Relaxed surfaces of V3Ta2S8 (C2/m)

Miller indices refer to the conventional cell with roughly a = 11.6 Å, b = 6.8 Å, c = 8.2 Å, beta = 134.0°. A slab's termination, or an adsorbate's site, needn't be the most stable one. Unless it was free, the lattice is the bulk crystal's, which may come from another functional.

A (11-1) slab (16 S, 4 Ta and 6 V atoms, net moment 6 μB), relaxed in r2SCAN with the first 12 atoms held:
26
Lattice="6.7195 0 0 -1.7452 6.6439 0 0 0 23.3783" pbc="T T F"
S 2.149 0.55 10.102
Ta 3.279 2.776 10.208
S 1.095 3.776 10.197
V 2.418 5.766 10.31
S 5.325 1.304 10.627
S 4.63 4.767 10.561
S 3.178 2.641 12.751
S 2.208 5.843 12.777
V 4.374 4.778 13.024
S 0.698 0.159 13.17
Ta 5.285 1.274 13.182
S -0.287 3.418 13.233
S 0.545 1.841 7.262
S -0.334 5.313 7.325
S 3.737 2.804 7.834
S 2.852 6.025 7.846
V 2.582 0.689 7.867
Ta 1.526 3.901 7.958
V 0.008 0.004 8.964
V 1.846 4.028 14.396
Ta 0.301 0.106 15.421
V -0.737 3.134 15.486
S 3.984 4.551 15.456
S 4.79 1.082 15.559
S 1.392 2.1 16.016
S 0.352 5.226 16.044

A (100) slab (24 S, 6 Ta and 9 V atoms, net moment 8.7 μB), relaxed in r2SCAN with the first 13 atoms held:
39
Lattice="6.9322 0 0 0 8.2303 0 0 0 26.0823" pbc="T T F"
S 3.466 2.329 11.598
S 0 2.486 11.94
V 0 0.011 12.034
Ta 1.944 4.141 12.038
Ta 4.988 4.141 12.038
S 0 5.774 12.255
S 3.466 5.913 12.599
S 1.719 0.287 13.792
S 5.213 0.287 13.792
V 3.466 2.031 13.989
V 0 1.921 14.367
S 1.749 3.672 14.484
S 5.183 3.672 14.484
S 0 6.561 7.36
S 0 1.793 7.509
S 3.466 1.654 7.649
S 3.466 6.67 7.592
V 3.466 4.145 8.049
Ta 1.519 0.067 8.067
Ta 5.413 0.067 8.067
S 1.727 4.505 9.623
S 5.205 4.505 9.623
V 0 6.238 9.814
V 3.466 6.179 10.121
S 1.716 7.947 10.355
S 5.216 7.947 10.355
S 0 6.308 15.623
S 3.466 6.44 15.827
V 3.466 3.975 16.208
Ta 1.534 8.076 16.24
Ta 5.399 8.076 16.24
S 3.466 1.498 16.4
S 0 1.637 16.731
V 0 5.838 17.881
S 1.808 4.324 17.967
S 5.125 4.324 17.967
V 3.466 6.054 18.089
S 1.672 7.513 18.596
S 5.26 7.513 18.596

A (010) slab (24 S, 6 Ta and 9 V atoms, net moment 6.7 μB), relaxed in r2SCAN:
39
Lattice="8.2303 0 0 -0.2474 8.296 0 0 0 25.2707" pbc="T T F"
S 0.422 1.912 7.443
S 7.512 6.382 7.441
Ta 8.104 4.144 8.027
S 5.845 0.162 9.125
S 2.201 8.185 9.126
V -0.222 8.264 9.133
S 6.179 3.753 9.285
S 1.8 4.587 9.269
V 1.811 2.201 9.392
V 6.107 6.145 9.412
Ta -0.107 4.119 10.757
Ta 3.918 8.235 10.834
S 3.65 2.394 10.916
S 4.275 5.845 10.913
S 7.752 6.598 10.948
S 0.2 1.675 10.952
S 5.773 0.464 12.635
V 1.969 1.954 12.635
S 6.452 3.969 12.635
V 4.004 4.084 12.635
S 1.557 4.362 12.635
V 5.962 6.412 12.635
S 2.237 7.891 12.635
S 0.2 1.675 14.319
S 7.752 6.598 14.322
S 3.65 2.394 14.355
S 4.275 5.845 14.358
Ta 3.918 8.235 14.437
Ta -0.107 4.119 14.514
V 1.811 2.201 15.879
V 6.107 6.145 15.859
S 6.179 3.753 15.986
S 1.8 4.587 16.002
S 5.845 0.162 16.146
S 2.201 8.185 16.145
V -0.222 8.264 16.137
Ta 8.104 4.144 17.244
S 0.422 1.912 17.828
S 7.512 6.382 17.829

A (31-2) slab (32 S, 8 Ta and 12 V atoms, net moment 9.7 μB), relaxed in r2SCAN with the first 19 atoms held:
52
Lattice="6.8693 0 0 -1.6644 10.685 0 0 0 27.7937" pbc="T T F"
Ta 5.094 3.905 11.567
S 0.083 5.587 12.032
S 3.426 5.682 12.117
S 3.477 10.628 12.39
S 1.615 0.09 12.551
Ta 3.559 1.692 12.983
V -0.199 1.705 13.107
S 1.693 3.185 13.714
S 5.081 3.311 13.895
V 1.739 5.616 13.874
S 5.181 8.009 13.899
S 1.714 8.087 14.015
V 3.553 9.619 14.65
Ta -0.068 9.548 14.792
S 3.454 0.544 15.256
S -0.072 0.64 15.341
S -0.021 5.585 15.614
S 3.322 5.733 15.775
Ta 5.266 7.334 16.207
S 3.342 7.607 7.516
S 0.036 7.54 7.599
V 5.075 8.912 8.43
Ta 1.775 9.044 8.65
S -0.089 10.606 8.653
S 3.495 10.679 8.842
S 5.028 4.914 9.173
S 1.71 4.971 9.16
Ta -0.118 6.375 9.716
V 3.401 6.658 9.828
S 5.179 8.166 10.595
S 3.454 2.364 10.681
S 1.671 8.14 10.702
V -1.635 10.652 10.652
S 0.004 2.431 10.784
V 1.821 3.985 11.404
V 1.507 7.361 16.32
S 1.729 3.001 16.996
S 3.411 8.817 16.951
V 5.126 0.56 17.106
S 5.085 3.038 17.139
S -0.071 8.96 17.122
V 0.031 4.496 17.78
Ta 3.359 4.557 17.99
S 5.185 6.201 18.551
S 1.652 6.285 18.575
S 3.402 0.548 18.973
S 6.711 0.703 19.083
Ta 1.759 2.212 19.146
V 4.964 2.346 19.37
S -0.04 3.699 20.212
V -0.009 6.057 20.208
S 3.277 3.749 20.302
